Relaxed structures from a DFT study of these cases:
- a single Mo adatom on α-cristobalite SiO2(101) with 4.9 F per nm²
- a 2-atom Mo cluster on α-cristobalite SiO2(101) with 4.9 F per nm²
- a 3-atom Mo cluster on α-cristobalite SiO2(101) with 4.9 F per nm²
- a 4-atom Mo cluster on α-cristobalite SiO2(101) with 4.9 F per nm²
- a 5-atom Mo cluster on α-cristobalite SiO2(101) with 4.9 F per nm²
- a 6-atom Mo cluster on α-cristobalite SiO2(101) with 4.9 F per nm²

They can include metastable forms and reference structures, such as a clean host or a free molecule. Learned potentials proposed many of the starting structures, and made any amorphous part.

A slab (F8H8MoO56Si32, net moment 6 μB), relaxed in r2SCAN+rVV10 with the first 40 atoms held:
105
Lattice="12.8567 0 0 -2.0524 12.6918 0 0 0 26.7" pbc="T T F"
H 7.08 2.814 2
H 3.353 5.987 2
H -0.375 9.16 2
H 8.755 12.333 2
H 1.73 0.184 2.474
H 10.859 3.357 2.474
H 7.132 6.53 2.474
H 3.405 9.703 2.474
O 5.86 1.102 3.332
O 2.133 4.275 3.332
O 11.262 7.448 3.332
O 7.535 10.621 3.332
Si 6.589 2.542 3.355
Si 2.862 5.715 3.355
Si -0.866 8.888 3.355
Si 8.264 12.061 3.355
Si 2.254 0.294 3.843
O 9.267 0.518 3.774
Si 11.383 3.467 3.843
O 5.539 3.691 3.774
Si 7.656 6.64 3.843
O 1.812 6.864 3.774
Si 3.929 9.813 3.843
O 10.941 10.037 3.774
O 0 2.816 3.898
O 9.129 5.989 3.898
O 5.402 9.162 3.898
O 1.675 12.335 3.898
Si 5.232 0.017 4.345
O 2.383 1.84 4.29
Si 1.505 3.19 4.345
O 11.512 5.013 4.29
Si 10.634 6.363 4.345
O 7.785 8.186 4.29
Si 6.907 9.536 4.345
O 4.058 11.359 4.29
O 7.806 2.578 4.414
O 4.078 5.75 4.414
O 0.351 8.923 4.414
O 9.48 12.096 4.414
Si 9.104 1.718 4.846
Si 5.376 4.892 4.846
Si 1.649 8.065 4.846
Si 10.778 11.238 4.846
O 10.408 2.674 4.866
O 6.681 5.846 4.866
O 2.953 9.02 4.866
O -0.774 12.193 4.866
O 5.264 0.647 5.833
O 1.534 3.82 5.833
O 10.666 6.994 5.833
O 6.939 10.169 5.832
O 8.901 1.124 6.331
O 5.174 4.301 6.333
O 1.449 7.472 6.332
O 10.577 10.643 6.331
Si 4.71 0.374 7.322
O 0.24 2.113 7.324
Si 0.985 3.547 7.325
O 9.377 5.283 7.322
Si 10.114 6.72 7.323
O 5.651 8.45 7.31
Si 6.386 9.889 7.321
O 1.914 11.632 7.319
O 3.665 1.531 7.732
O -0.057 4.706 7.738
O 9.068 7.876 7.734
O 5.338 11.044 7.734
Si 9.514 1.276 7.82
Si 5.79 4.45 7.822
Si 2.063 7.63 7.821
Si -1.668 10.797 7.82
O 10.985 0.615 7.885
O 7.262 3.793 7.882
O 3.534 6.97 7.886
O -0.197 10.136 7.887
O 9.661 2.829 8.236
O 5.931 6.003 8.243
O 2.208 9.183 8.235
O -1.521 12.351 8.234
Si 12.492 0.992 8.309
Si 8.768 4.164 8.308
Si 5.043 7.34 8.308
Si 1.31 10.514 8.308
O 5.926 0.411 8.382
O 2.203 3.585 8.382
O 11.329 6.762 8.384
O 7.6 9.931 8.383
O 8.532 0.501 8.833
Si 3.505 2.734 8.798
O 4.816 3.665 8.834
Si -0.223 5.914 8.797
O 1.076 6.861 8.834
Si 8.904 9.082 8.796
O 10.206 10.025 8.834
Si 5.177 12.251 8.795
F 12.524 1.553 9.777
F 8.801 4.727 9.775
F 5.092 7.929 9.766
F 1.343 11.078 9.775
F 3.295 2.133 10.231
F -0.433 5.331 10.237
F 8.696 8.494 10.233
F 4.967 11.665 10.232
Mo 3.072 5.588 11.558

A slab (F8H8MoO56Si32, net moment 6 μB), relaxed in r2SCAN+rVV10 with the first 40 atoms held:
105
Lattice="12.8567 0 0 -2.0524 12.6918 0 0 0 26.7" pbc="T T F"
H 7.08 2.814 2
H 3.353 5.987 2
H -0.375 9.16 2
H 8.755 12.333 2
H 1.73 0.184 2.474
H 10.859 3.357 2.474
H 7.132 6.53 2.474
H 3.405 9.703 2.474
O 5.86 1.102 3.332
O 2.133 4.275 3.332
O 11.262 7.448 3.332
O 7.535 10.621 3.332
Si 6.589 2.542 3.355
Si 2.862 5.715 3.355
Si -0.866 8.888 3.355
Si 8.264 12.061 3.355
Si 2.254 0.294 3.843
O 9.267 0.518 3.774
Si 11.383 3.467 3.843
O 5.539 3.691 3.774
Si 7.656 6.64 3.843
O 1.812 6.864 3.774
Si 3.929 9.813 3.843
O 10.941 10.037 3.774
O 0 2.816 3.898
O 9.129 5.989 3.898
O 5.402 9.162 3.898
O 1.675 12.335 3.898
Si 5.232 0.017 4.345
O 2.383 1.84 4.29
Si 1.505 3.19 4.345
O 11.512 5.013 4.29
Si 10.634 6.363 4.345
O 7.785 8.186 4.29
Si 6.907 9.536 4.345
O 4.058 11.359 4.29
O 7.806 2.578 4.414
O 4.078 5.75 4.414
O 0.351 8.923 4.414
O 9.48 12.096 4.414
Si 9.104 1.718 4.846
Si 5.376 4.892 4.846
Si 1.649 8.065 4.846
Si 10.779 11.238 4.846
O 10.408 2.674 4.867
O 6.68 5.847 4.867
O 2.953 9.02 4.867
O -0.774 12.194 4.866
O 5.263 0.65 5.832
O 1.536 3.823 5.832
O 10.662 6.994 5.833
O 6.936 10.166 5.833
O 8.902 1.123 6.332
O 5.174 4.297 6.331
O 1.447 7.47 6.331
O 10.583 10.64 6.33
Si 4.712 0.379 7.323
O 0.237 2.12 7.32
Si 0.983 3.553 7.323
O 9.373 5.287 7.327
Si 10.112 6.724 7.325
O 5.644 8.46 7.325
Si 6.384 9.896 7.325
O 1.92 11.634 7.321
O 3.666 1.535 7.733
O -0.059 4.714 7.733
O 9.064 7.879 7.735
O 5.34 11.054 7.734
Si 9.515 1.279 7.821
Si 5.788 4.452 7.821
Si 2.063 7.626 7.82
Si -1.661 10.801 7.819
O 10.986 0.619 7.885
O 7.259 3.792 7.884
O 3.532 6.963 7.882
O -0.19 10.143 7.891
O 9.662 2.834 8.232
O 5.935 6.007 8.232
O 2.213 9.181 8.229
O -1.516 12.36 8.219
Si 12.493 0.997 8.306
Si 8.766 4.166 8.311
Si 5.038 7.339 8.309
Si 1.319 10.514 8.309
O 5.928 0.421 8.383
O 2.199 3.591 8.382
O 11.33 6.769 8.382
O 7.6 9.937 8.384
O 8.533 0.509 8.837
Si 3.502 2.74 8.796
O 4.805 3.681 8.836
Si -0.224 5.918 8.797
O 1.08 6.859 8.837
Si 8.904 9.087 8.796
O 10.208 10.027 8.828
Si 5.178 12.26 8.797
F 12.532 1.561 9.774
F 8.797 4.725 9.779
F 5.07 7.898 9.778
F 1.369 11.077 9.778
F 3.289 2.15 10.232
F -0.436 5.328 10.232
F 8.698 8.502 10.235
F 4.965 11.671 10.233
Mo -1.54 11.341 11.872

A slab (F8H8MoO56Si32, net moment 4 μB), relaxed in r2SCAN+rVV10 with the first 40 atoms held:
105
Lattice="12.8567 0 0 -2.0524 12.6918 0 0 0 26.7" pbc="T T F"
H 7.08 2.814 2
H 3.353 5.987 2
H -0.375 9.16 2
H 8.755 12.333 2
H 1.73 0.184 2.474
H 10.859 3.357 2.474
H 7.132 6.53 2.474
H 3.405 9.703 2.474
O 5.86 1.102 3.332
O 2.133 4.275 3.332
O 11.262 7.448 3.332
O 7.535 10.621 3.332
Si 6.589 2.542 3.355
Si 2.862 5.715 3.355
Si -0.866 8.888 3.355
Si 8.264 12.061 3.355
Si 2.254 0.294 3.843
O 9.267 0.518 3.774
Si 11.383 3.467 3.843
O 5.539 3.691 3.774
Si 7.656 6.64 3.843
O 1.812 6.864 3.774
Si 3.929 9.813 3.843
O 10.941 10.037 3.774
O 0 2.816 3.898
O 9.129 5.989 3.898
O 5.402 9.162 3.898
O 1.675 12.335 3.898
Si 5.232 0.017 4.345
O 2.383 1.84 4.29
Si 1.505 3.19 4.345
O 11.512 5.013 4.29
Si 10.634 6.363 4.345
O 7.785 8.186 4.29
Si 6.907 9.536 4.345
O 4.058 11.359 4.29
O 7.806 2.578 4.414
O 4.078 5.75 4.414
O 0.351 8.923 4.414
O 9.48 12.096 4.414
Si 5.371 4.897 4.836
Si 1.652 8.062 4.846
Si 10.778 11.237 4.847
Si 9.104 1.721 4.859
O 10.414 2.668 4.862
O 6.679 5.846 4.87
O 2.954 9.021 4.868
O -0.773 12.191 4.868
O 5.27 0.648 5.833
O 1.549 3.817 5.834
O 10.686 7 5.828
O 6.927 10.136 5.846
O 5.065 4.37 6.331
O 1.497 7.442 6.331
O 10.584 10.632 6.333
O 8.921 1.152 6.356
Si 4.771 0.28 7.322
O 0.4 2.016 7.336
Si 1.077 3.481 7.34
O 9.541 5.135 7.262
Si 10.19 6.604 7.315
Si 6.455 9.793 7.347
O 2.036 11.509 7.268
O 5.811 8.3 7.358
O 7.314 3.723 7.484
Si 5.849 4.315 7.734
O 3.679 1.363 7.81
O 0.003 4.579 7.822
Si 2.128 7.549 7.816
O 9.103 7.713 7.794
O -0.135 10.113 7.822
Si -1.624 10.737 7.812
O 5.362 10.869 7.835
O 11.025 0.697 7.877
Si 9.521 1.295 7.861
O 3.62 6.903 7.869
Si 12.541 0.963 8.326
O 2.345 3.547 8.341
Si 8.677 4.199 8.332
O 11.432 6.704 8.348
Si 5.121 7.225 8.329
O 2.249 9.093 8.27
Si 1.373 10.442 8.275
O -1.545 12.272 8.295
O 6.008 0.32 8.353
O 9.549 2.807 8.407
O 6.003 5.843 8.386
O 7.713 9.86 8.353
O 8.612 0.359 8.814
Si 3.587 2.633 8.801
O 4.961 3.477 8.781
Si -0.155 5.835 8.821
O 1.181 6.736 8.827
Si 8.987 8.977 8.787
O 10.314 9.873 8.818
Si 5.236 12.151 8.818
F 1.389 11.049 9.726
F 12.597 1.544 9.786
F 5.162 7.776 9.808
Mo 7.679 5.634 10.151
F 8.721 8.435 10.246
F 3.355 2.148 10.272
F -0.389 5.328 10.283
F 4.995 11.636 10.279
F 8.801 5.616 11.666

A slab (F8H8MoO56Si32, net moment 6 μB), relaxed in PBEsol with the first 40 atoms held:
105
Lattice="12.8567 0 0 -2.0524 12.6918 0 0 0 26.7" pbc="T T F"
H 7.08 2.814 2
H 3.353 5.987 2
H -0.375 9.16 2
H 8.755 12.333 2
H 1.73 0.184 2.474
H 10.859 3.357 2.474
H 7.132 6.53 2.474
H 3.405 9.703 2.474
O 5.86 1.102 3.332
O 2.133 4.275 3.332
O 11.262 7.448 3.332
O 7.535 10.621 3.332
Si 6.589 2.542 3.355
Si 2.862 5.715 3.355
Si -0.866 8.888 3.355
Si 8.264 12.061 3.355
Si 2.254 0.294 3.843
O 9.267 0.518 3.774
Si 11.383 3.467 3.843
O 5.539 3.691 3.774
Si 7.656 6.64 3.843
O 1.812 6.864 3.774
Si 3.929 9.813 3.843
O 10.941 10.037 3.774
O 0 2.816 3.898
O 9.129 5.989 3.898
O 5.402 9.162 3.898
O 1.675 12.335 3.898
Si 5.232 0.017 4.345
O 2.383 1.84 4.29
Si 1.505 3.19 4.345
O 11.512 5.013 4.29
Si 10.634 6.363 4.345
O 7.785 8.186 4.29
Si 6.907 9.536 4.345
O 4.058 11.359 4.29
O 7.806 2.578 4.414
O 4.078 5.75 4.414
O 0.351 8.923 4.414
O 9.48 12.096 4.414
Si 9.106 1.718 4.858
O 10.414 2.675 4.883
Si 5.379 4.891 4.859
O 6.687 5.848 4.883
Si 1.652 8.064 4.858
O 2.959 9.022 4.883
Si 10.781 11.237 4.858
O -0.768 12.194 4.883
O 5.263 0.641 5.845
O 1.533 3.814 5.845
O 10.665 6.987 5.845
O 6.938 10.162 5.844
O 8.903 1.129 6.354
O 5.176 4.306 6.356
O 1.451 7.477 6.355
O 10.579 10.649 6.355
Si 4.716 0.384 7.348
Si 10.119 6.73 7.349
Si 6.391 9.899 7.346
O 0.238 2.122 7.376
Si 0.991 3.556 7.35
O 9.375 5.292 7.373
O 5.648 8.46 7.362
O 1.912 11.641 7.371
O 3.667 1.55 7.749
O -0.055 4.725 7.756
O 9.07 7.895 7.751
O 5.341 11.063 7.751
O 10.99 0.605 7.92
Si 9.521 1.284 7.85
O 7.266 3.782 7.916
Si 5.796 4.458 7.852
O 3.538 6.96 7.92
Si 2.07 7.638 7.851
O -0.193 10.125 7.922
Si -1.661 10.806 7.851
O 9.683 2.839 8.278
O 5.954 6.012 8.285
O 2.23 9.193 8.277
O -1.499 12.361 8.277
O 5.934 0.44 8.414
Si 12.494 0.995 8.365
O 2.211 3.613 8.413
Si 8.77 4.168 8.364
O 11.337 6.791 8.415
Si 5.044 7.344 8.364
O 7.608 9.96 8.414
Si 1.312 10.517 8.364
Si 3.51 2.746 8.833
Si -0.219 5.926 8.832
Si 8.909 9.095 8.831
Si 5.182 12.264 8.829
O 8.541 0.517 8.882
O 4.825 3.681 8.883
O 1.085 6.877 8.883
O 10.215 10.042 8.883
F 12.515 1.538 9.848
F 8.792 4.712 9.846
F 5.082 7.915 9.838
F 1.333 11.063 9.846
F 3.291 2.14 10.271
F -0.437 5.338 10.277
F 8.692 8.502 10.273
F 4.964 11.673 10.273
Mo 3.065 5.585 11.614

A slab (F8H8MoO56Si32, net moment 6 μB), relaxed in rev-vdW-DF2 with the first 40 atoms held:
105
Lattice="12.8567 0 0 -2.0524 12.6918 0 0 0 26.7" pbc="T T F"
H 7.08 2.814 2
H 3.353 5.987 2
H -0.375 9.16 2
H 8.755 12.333 2
H 1.73 0.184 2.474
H 10.859 3.357 2.474
H 7.132 6.53 2.474
H 3.405 9.703 2.474
O 5.86 1.102 3.332
O 2.133 4.275 3.332
O 11.262 7.448 3.332
O 7.535 10.621 3.332
Si 6.589 2.542 3.355
Si 2.862 5.715 3.355
Si -0.866 8.888 3.355
Si 8.264 12.061 3.355
Si 2.254 0.294 3.843
O 9.267 0.518 3.774
Si 11.383 3.467 3.843
O 5.539 3.691 3.774
Si 7.656 6.64 3.843
O 1.812 6.864 3.774
Si 3.929 9.813 3.843
O 10.941 10.037 3.774
O 0 2.816 3.898
O 9.129 5.989 3.898
O 5.402 9.162 3.898
O 1.675 12.335 3.898
Si 5.232 0.017 4.345
O 2.383 1.84 4.29
Si 1.505 3.19 4.345
O 11.512 5.013 4.29
Si 10.634 6.363 4.345
O 7.785 8.186 4.29
Si 6.907 9.536 4.345
O 4.058 11.359 4.29
O 7.806 2.578 4.414
O 4.078 5.75 4.414
O 0.351 8.923 4.414
O 9.48 12.096 4.414
Si 9.105 1.715 4.865
O 10.416 2.675 4.893
Si 5.377 4.888 4.865
O 6.688 5.847 4.893
Si 1.651 8.061 4.865
O 2.961 9.021 4.893
Si 10.779 11.234 4.865
O -0.766 12.193 4.893
O 5.264 0.654 5.844
O 1.534 3.827 5.844
O 10.665 7 5.844
O 6.939 10.175 5.843
O 8.892 1.111 6.357
O 5.165 4.288 6.359
O 1.44 7.459 6.358
O 10.567 10.63 6.357
Si 4.696 0.38 7.34
O 0.229 2.106 7.342
Si 0.971 3.553 7.342
O 9.366 5.276 7.339
Si 10.1 6.726 7.34
O 5.64 8.444 7.328
Si 6.372 9.896 7.338
O 1.904 11.625 7.337
O 3.633 1.539 7.742
O -0.089 4.714 7.749
O 9.036 7.884 7.744
O 5.307 11.052 7.744
O 10.987 0.575 7.918
Si 9.516 1.261 7.855
O 7.264 3.753 7.915
Si 5.792 4.435 7.856
O 3.536 6.93 7.919
Si 2.065 7.615 7.855
O -0.195 10.096 7.92
Si -1.666 10.782 7.855
Si 12.497 0.981 8.347
O 9.69 2.822 8.274
Si 8.773 4.154 8.346
O 5.961 5.995 8.281
Si 5.048 7.33 8.347
O 2.237 9.176 8.273
Si 1.315 10.503 8.347
O -1.492 12.344 8.272
O 5.907 0.435 8.421
O 2.184 3.609 8.421
O 11.31 6.786 8.423
O 7.581 9.955 8.422
Si 3.484 2.734 8.836
Si -0.244 5.914 8.835
Si 8.883 9.082 8.834
Si 5.156 12.252 8.833
O 8.526 0.498 8.884
O 4.81 3.661 8.886
O 1.07 6.858 8.886
O 10.2 10.022 8.886
F 12.525 1.55 9.827
F 8.803 4.724 9.825
F 5.093 7.927 9.816
F 1.344 11.075 9.825
F 3.264 2.115 10.274
F -0.464 5.312 10.28
F 8.665 8.476 10.276
F 4.936 11.647 10.276
Mo 3.057 5.578 11.605

A slab (F8H8Mo2O56Si32), relaxed in r2SCAN+rVV10 with the first 40 atoms held:
106
Lattice="12.8567 0 0 -2.0524 12.6918 0 0 0 26.7" pbc="T T F"
H 7.08 2.814 2
H 3.353 5.987 2
H -0.375 9.16 2
H 8.755 12.333 2
H 1.73 0.184 2.474
H 10.859 3.357 2.474
H 7.132 6.53 2.474
H 3.405 9.703 2.474
O 5.86 1.102 3.332
O 2.133 4.275 3.332
O 11.262 7.448 3.332
O 7.535 10.621 3.332
Si 6.589 2.542 3.355
Si 2.862 5.715 3.355
Si -0.866 8.888 3.355
Si 8.264 12.061 3.355
Si 2.254 0.294 3.843
O 9.267 0.518 3.774
Si 11.383 3.467 3.843
O 5.539 3.691 3.774
Si 7.656 6.64 3.843
O 1.812 6.864 3.774
Si 3.929 9.813 3.843
O 10.941 10.037 3.774
O 0 2.816 3.898
O 9.129 5.989 3.898
O 5.402 9.162 3.898
O 1.675 12.335 3.898
Si 5.232 0.017 4.345
O 2.383 1.84 4.29
Si 1.505 3.19 4.345
O 11.512 5.013 4.29
Si 10.634 6.363 4.345
O 7.785 8.186 4.29
Si 6.907 9.536 4.345
O 4.058 11.359 4.29
O 7.806 2.578 4.414
O 4.078 5.75 4.414
O 0.351 8.923 4.414
O 9.48 12.096 4.414
Si 9.104 1.718 4.846
Si 5.377 4.892 4.846
Si 1.65 8.066 4.844
Si 10.778 11.238 4.846
O 10.407 2.674 4.864
O 6.68 5.847 4.865
O 2.953 9.021 4.865
O -0.774 12.192 4.865
O 5.263 0.643 5.834
O 1.534 3.82 5.834
O 10.659 6.995 5.831
O 6.939 10.171 5.83
O 8.904 1.123 6.33
O 5.181 4.297 6.331
O 1.449 7.473 6.329
O 10.577 10.646 6.334
Si 4.716 0.36 7.325
O 0.254 2.089 7.306
Si 0.983 3.53 7.322
O 9.371 5.277 7.316
Si 10.114 6.712 7.322
O 5.667 8.451 7.32
Si 6.397 9.891 7.322
O 1.929 11.614 7.321
O 3.668 1.514 7.739
O 9.074 7.867 7.748
O 5.346 11.041 7.738
Si 9.518 1.274 7.819
Si 5.791 4.447 7.822
O -0.073 4.671 7.751
Si 2.073 7.612 7.815
Si -1.665 10.792 7.823
O 10.987 0.612 7.887
O 7.261 3.785 7.893
O 3.549 6.967 7.866
O -0.192 10.137 7.88
O 9.662 2.827 8.238
O 5.94 5.999 8.242
O 2.203 9.162 8.247
O -1.524 12.343 8.249
Si 12.495 0.987 8.305
Si 8.769 4.161 8.307
Si 5.051 7.336 8.305
Si 1.315 10.499 8.31
O 5.931 0.405 8.385
O 2.199 3.568 8.381
O 11.34 6.745 8.368
O 7.617 9.939 8.375
O 8.536 0.5 8.832
Si 3.507 2.725 8.795
O 4.806 3.67 8.828
Si -0.217 5.902 8.787
O 1.11 6.801 8.815
Si 8.907 9.077 8.804
O 10.213 10.017 8.84
Si 5.183 12.248 8.798
F 12.532 1.565 9.766
F 8.813 4.728 9.773
F 5.075 7.905 9.769
F 1.354 11.081 9.773
F 3.3 2.141 10.233
F -0.428 5.319 10.24
F 8.67 8.505 10.241
F 4.978 11.664 10.235
Mo -0.719 9.296 11.681
Mo -0.653 7.363 12.227

A slab (F8H8Mo2O56Si32), relaxed in r2SCAN+rVV10 with the first 40 atoms held:
106
Lattice="12.8567 0 0 -2.0524 12.6918 0 0 0 26.7" pbc="T T F"
H 7.08 2.814 2
H 3.353 5.987 2
H -0.375 9.16 2
H 8.755 12.333 2
H 1.73 0.184 2.474
H 10.859 3.357 2.474
H 7.132 6.53 2.474
H 3.405 9.703 2.474
O 5.86 1.102 3.332
O 2.133 4.275 3.332
O 11.262 7.448 3.332
O 7.535 10.621 3.332
Si 6.589 2.542 3.355
Si 2.862 5.715 3.355
Si -0.866 8.888 3.355
Si 8.264 12.061 3.355
Si 2.254 0.294 3.843
O 9.267 0.518 3.774
Si 11.383 3.467 3.843
O 5.539 3.691 3.774
Si 7.656 6.64 3.843
O 1.812 6.864 3.774
Si 3.929 9.813 3.843
O 10.941 10.037 3.774
O 0 2.816 3.898
O 9.129 5.989 3.898
O 5.402 9.162 3.898
O 1.675 12.335 3.898
Si 5.232 0.017 4.345
O 2.383 1.84 4.29
Si 1.505 3.19 4.345
O 11.512 5.013 4.29
Si 10.634 6.363 4.345
O 7.785 8.186 4.29
Si 6.907 9.536 4.345
O 4.058 11.359 4.29
O 7.806 2.578 4.414
O 4.078 5.75 4.414
O 0.351 8.923 4.414
O 9.48 12.096 4.414
Si 9.104 1.719 4.846
Si 5.377 4.892 4.846
Si 1.649 8.065 4.846
Si 10.778 11.238 4.846
O 10.408 2.674 4.865
O 6.68 5.847 4.865
O 2.953 9.019 4.865
O -0.775 12.192 4.865
O 5.259 0.646 5.834
O 1.538 3.82 5.832
O 10.664 6.992 5.833
O 6.94 10.169 5.831
O 8.9 1.125 6.33
O 5.173 4.301 6.332
O 1.448 7.472 6.333
O 10.575 10.644 6.331
Si 4.705 0.366 7.322
O 0.231 2.105 7.307
Si 0.977 3.538 7.316
O 9.369 5.279 7.319
Si 10.108 6.716 7.322
O 5.645 8.449 7.301
Si 6.382 9.887 7.318
O 1.909 11.623 7.315
O 3.659 1.522 7.736
O -0.067 4.698 7.723
O 9.065 7.873 7.734
O 5.334 11.04 7.731
Si 9.507 1.276 7.822
Si 5.783 4.452 7.822
Si 2.059 7.629 7.822
Si -1.674 10.798 7.822
O 10.977 0.615 7.893
O 7.253 3.792 7.891
O 3.529 6.971 7.894
O -0.205 10.136 7.895
O 9.652 2.829 8.241
O 5.925 6.004 8.245
O 2.194 9.178 8.248
O -1.529 12.351 8.239
Si 12.486 0.993 8.305
Si 8.761 4.165 8.31
Si 5.041 7.345 8.307
Si 1.302 10.514 8.313
O 5.917 0.402 8.386
O 2.187 3.574 8.384
O 11.324 6.756 8.384
O 7.591 9.924 8.385
O 8.523 0.5 8.832
Si 3.497 2.73 8.796
O 4.799 3.671 8.83
Si -0.231 5.902 8.785
O 1.079 6.839 8.833
Si 8.898 9.079 8.797
O 10.197 10.026 8.834
Si 5.171 12.246 8.795
F 12.53 1.57 9.766
F 8.801 4.734 9.774
F 5.094 7.935 9.762
F 1.34 11.089 9.775
F 3.287 2.146 10.235
F -0.424 5.306 10.223
F 8.695 8.49 10.232
F 4.967 11.656 10.231
Mo 2.721 5.703 11.444
Mo 2.688 6.429 13.314

A slab (F8H8Mo2O56Si32), relaxed in r2SCAN+rVV10 with the first 40 atoms held:
106
Lattice="12.8567 0 0 -2.0524 12.6918 0 0 0 26.7" pbc="T T F"
H 7.08 2.814 2
H 3.353 5.987 2
H -0.375 9.16 2
H 8.755 12.333 2
H 1.73 0.184 2.474
H 10.859 3.357 2.474
H 7.132 6.53 2.474
H 3.405 9.703 2.474
O 5.86 1.102 3.332
O 2.133 4.275 3.332
O 11.262 7.448 3.332
O 7.535 10.621 3.332
Si 6.589 2.542 3.355
Si 2.862 5.715 3.355
Si -0.866 8.888 3.355
Si 8.264 12.061 3.355
Si 2.254 0.294 3.843
O 9.267 0.518 3.774
Si 11.383 3.467 3.843
O 5.539 3.691 3.774
Si 7.656 6.64 3.843
O 1.812 6.864 3.774
Si 3.929 9.813 3.843
O 10.941 10.037 3.774
O 0 2.816 3.898
O 9.129 5.989 3.898
O 5.402 9.162 3.898
O 1.675 12.335 3.898
Si 5.232 0.017 4.345
O 2.383 1.84 4.29
Si 1.505 3.19 4.345
O 11.512 5.013 4.29
Si 10.634 6.363 4.345
O 7.785 8.186 4.29
Si 6.907 9.536 4.345
O 4.058 11.359 4.29
O 7.806 2.578 4.414
O 4.078 5.75 4.414
O 0.351 8.923 4.414
O 9.48 12.096 4.414
Si 9.104 1.719 4.845
Si 5.377 4.892 4.845
Si 1.649 8.065 4.846
Si 10.778 11.238 4.845
O 10.407 2.674 4.865
O 6.68 5.848 4.864
O 2.953 9.019 4.864
O -0.775 12.192 4.864
O 5.258 0.646 5.834
O 1.534 3.815 5.835
O 10.664 6.994 5.833
O 6.942 10.17 5.831
O 8.899 1.125 6.33
O 5.18 4.3 6.331
O 1.45 7.472 6.333
O 10.574 10.643 6.329
Si 4.698 0.362 7.32
O 0.226 2.104 7.311
Si 0.976 3.535 7.322
O 9.367 5.272 7.303
Si 10.109 6.708 7.319
O 5.628 8.449 7.28
Si 6.374 9.884 7.312
O 1.908 11.616 7.308
O 3.649 1.512 7.74
O -0.068 4.695 7.731
O 9.059 7.859 7.739
O 5.332 11.039 7.729
Si 9.505 1.271 7.822
Si 5.778 4.448 7.826
Si 2.048 7.624 7.827
Si -1.678 10.796 7.821
O 10.973 0.61 7.893
O 7.253 3.798 7.906
O 3.52 6.967 7.906
O -0.209 10.135 7.896
O 9.651 2.824 8.242
O 5.923 6.008 8.236
O 2.189 9.175 8.249
O -1.535 12.348 8.241
Si 12.481 0.991 8.307
Si 8.767 4.162 8.302
Si 5.032 7.347 8.29
Si 1.3 10.512 8.309
O 5.91 0.396 8.383
O 2.182 3.565 8.391
O 11.316 6.744 8.387
O 7.579 9.905 8.386
O 8.518 0.498 8.828
Si 3.492 2.721 8.801
O 4.79 3.664 8.816
Si -0.233 5.897 8.795
O 1.063 6.846 8.833
Si 8.894 9.072 8.791
O 10.189 10.02 8.826
Si 5.166 12.245 8.793
F 5.114 7.948 9.747
F 12.522 1.563 9.769
F 8.834 4.752 9.765
F 1.339 11.091 9.769
F 3.292 2.14 10.24
F -0.439 5.309 10.231
F 8.694 8.488 10.235
F 4.963 11.651 10.227
Mo 6.675 5.947 11.543
Mo 5.499 4.877 12.773

A slab (F8H8Mo2O56Si32), relaxed in r2SCAN+rVV10 with the first 40 atoms held:
106
Lattice="12.8567 0 0 -2.0524 12.6918 0 0 0 26.7" pbc="T T F"
H 7.08 2.814 2
H 3.353 5.987 2
H -0.375 9.16 2
H 8.755 12.333 2
H 1.73 0.184 2.474
H 10.859 3.357 2.474
H 7.132 6.53 2.474
H 3.405 9.703 2.474
O 5.86 1.102 3.332
O 2.133 4.275 3.332
O 11.262 7.448 3.332
O 7.535 10.621 3.332
Si 6.589 2.542 3.355
Si 2.862 5.715 3.355
Si -0.866 8.888 3.355
Si 8.264 12.061 3.355
Si 2.254 0.294 3.843
O 9.267 0.518 3.774
Si 11.383 3.467 3.843
O 5.539 3.691 3.774
Si 7.656 6.64 3.843
O 1.812 6.864 3.774
Si 3.929 9.813 3.843
O 10.941 10.037 3.774
O 0 2.816 3.898
O 9.129 5.989 3.898
O 5.402 9.162 3.898
O 1.675 12.335 3.898
Si 5.232 0.017 4.345
O 2.383 1.84 4.29
Si 1.505 3.19 4.345
O 11.512 5.013 4.29
Si 10.634 6.363 4.345
O 7.785 8.186 4.29
Si 6.907 9.536 4.345
O 4.058 11.359 4.29
O 7.806 2.578 4.414
O 4.078 5.75 4.414
O 0.351 8.923 4.414
O 9.48 12.096 4.414
Si 9.104 1.719 4.845
Si 5.376 4.892 4.846
Si 1.65 8.065 4.846
Si 10.778 11.238 4.846
O 10.408 2.673 4.866
O 6.68 5.846 4.866
O 2.953 9.02 4.865
O -0.774 12.192 4.866
O 5.258 0.644 5.835
O 1.532 3.818 5.834
O 10.665 6.99 5.835
O 6.942 10.169 5.832
O 8.9 1.123 6.33
O 5.172 4.302 6.332
O 1.45 7.475 6.332
O 10.576 10.643 6.331
Si 4.701 0.356 7.322
O 0.24 2.091 7.307
Si 0.978 3.529 7.321
O 9.367 5.263 7.3
Si 10.103 6.701 7.32
O 5.652 8.431 7.284
Si 6.382 9.874 7.315
O 1.91 11.61 7.304
O 3.65 1.503 7.743
O -0.075 4.678 7.74
O 9.055 7.854 7.734
O 5.328 11.021 7.733
Si 9.507 1.266 7.822
Si 5.782 4.438 7.825
Si 2.055 7.622 7.826
Si -1.675 10.787 7.824
O 10.979 0.608 7.89
O 7.255 3.783 7.884
O 3.53 6.971 7.885
O -0.205 10.127 7.893
O 9.65 2.818 8.247
O -1.533 12.338 8.248
Si 12.487 0.984 8.306
Si 8.762 4.157 8.303
O 5.924 5.991 8.252
Si 5.041 7.33 8.29
O 2.196 9.172 8.253
Si 1.303 10.507 8.31
O 5.915 0.387 8.384
O 2.192 3.565 8.383
O 11.308 6.731 8.392
O 7.588 9.909 8.385
O 8.523 0.482 8.825
Si 3.497 2.716 8.8
O 4.81 3.64 8.824
Si -0.235 5.892 8.793
O 1.058 6.841 8.817
Si 8.895 9.062 8.795
O 10.196 10.006 8.829
Si 5.169 12.231 8.793
F 5.126 7.964 9.742
F 12.526 1.566 9.766
F 8.803 4.741 9.761
F 1.341 11.092 9.767
F 3.284 2.133 10.24
F -0.424 5.311 10.239
F 8.687 8.476 10.233
F 4.966 11.642 10.231
Mo 2.654 5.354 11.692
Mo 3.943 6.868 11.99
